Relaxed surfaces of GeSc2Se4 (R-3m)

Miller indices refer to the conventional cell with roughly a = 3.9 Å, c = 37.8 Å. A slab's termination, or an adsorbate's site, needn't be the most stable one. Unless it was free, the lattice is the bulk crystal's, which may come from another functional.

A (0001) slab (GeSc2Se4), relaxed in r2SCAN+rVV10:
7
Lattice="3.8901 0 0 -1.9451 3.369 0 0 0 24.3999" pbc="T T F"
Se 0 0 7.453
Sc 0 2.246 8.763
Se 1.945 1.123 10.55
Ge 0 0 12.2
Se 0 2.246 13.85
Sc 1.945 1.123 15.637
Se 0 0 16.947
